Relaxed surfaces of SbLiNi (F-43m)

Miller indices refer to the conventional cell with roughly a = 5.8 Å. A slab's termination, or an adsorbate's site, needn't be the most stable one. Unless it was free, the lattice is the bulk crystal's, which may come from another functional.

A (110) slab (4 Li, 4 Ni and 4 Sb atoms), relaxed in RPBE:
12
Lattice="4.2282 0 0 0 5.9796 0 0 0 20.6223" pbc="T T F"
Li 0 3.047 7.031
Sb 0 0.1 7.204
Ni 2.114 1.378 7.309
Ni 0 4.493 9.166
Sb 2.114 2.962 9.277
Li 2.114 5.959 9.359
Li 0 2.969 11.263
Sb 0 5.952 11.345
Ni 2.114 1.503 11.456
Ni 0 4.368 13.313
Sb 2.114 3.09 13.419
Li 2.114 0.057 13.592

A (110) slab with H added as an adsorbate (1 H, 8 Li, 8 Ni and 8 Sb atoms), relaxed in RPBE with the first 12 atoms held:
25
Lattice="4.2282 5.9796 0 -4.2282 5.9796 0 0 0 20.6223" pbc="T T F"
Li 0 3.047 5.781
Li 0 9.026 5.781
Sb 0 0.1 5.954
Sb 0 6.08 5.954
Ni -2.114 7.358 6.059
Ni 2.114 7.358 6.059
Ni 0 4.493 7.916
Ni 0 10.472 7.916
Sb -2.114 8.941 8.027
Sb 2.114 8.941 8.027
Li -2.114 5.959 8.109
Li 2.114 5.959 8.109
Li 0 8.963 10.03
Li 0 3.008 10.056
Sb 0 5.948 10.076
Sb 0 11.949 10.103
Ni -2.113 7.46 10.205
Ni 2.113 7.46 10.205
Sb -2.091 3.161 12.085
Sb 2.091 3.161 12.085
Ni 0 10.414 12.08
Ni 0 4.526 12.223
Li -1.829 6.195 12.588
Li 1.829 6.195 12.588
H 0 5.742 13.228

A (110) slab (8 Li, 8 Ni and 8 Sb atoms), relaxed in RPBE with the first 12 atoms held:
24
Lattice="4.2282 5.9796 0 -4.2282 5.9796 0 0 0 20.6223" pbc="T T F"
Li 0 3.047 5.781
Li 0 9.026 5.781
Sb 0 0.1 5.954
Sb 0 6.08 5.954
Ni -2.114 7.358 6.059
Ni 2.114 7.358 6.059
Ni 0 4.493 7.916
Ni 0 10.472 7.916
Sb -2.114 8.941 8.027
Sb 2.114 8.941 8.027
Li -2.114 5.959 8.109
Li 2.114 5.959 8.109
Li 0 2.978 10.021
Li 0 8.956 10.017
Sb 0 5.952 10.104
Sb 0 11.929 10.102
Ni -2.115 7.481 10.205
Ni 2.115 7.481 10.205
Ni 0 4.368 12.077
Ni 0 10.345 12.075
Sb -2.115 3.091 12.169
Sb 2.115 3.091 12.169
Li -2.113 6.033 12.334
Li 2.113 6.033 12.334
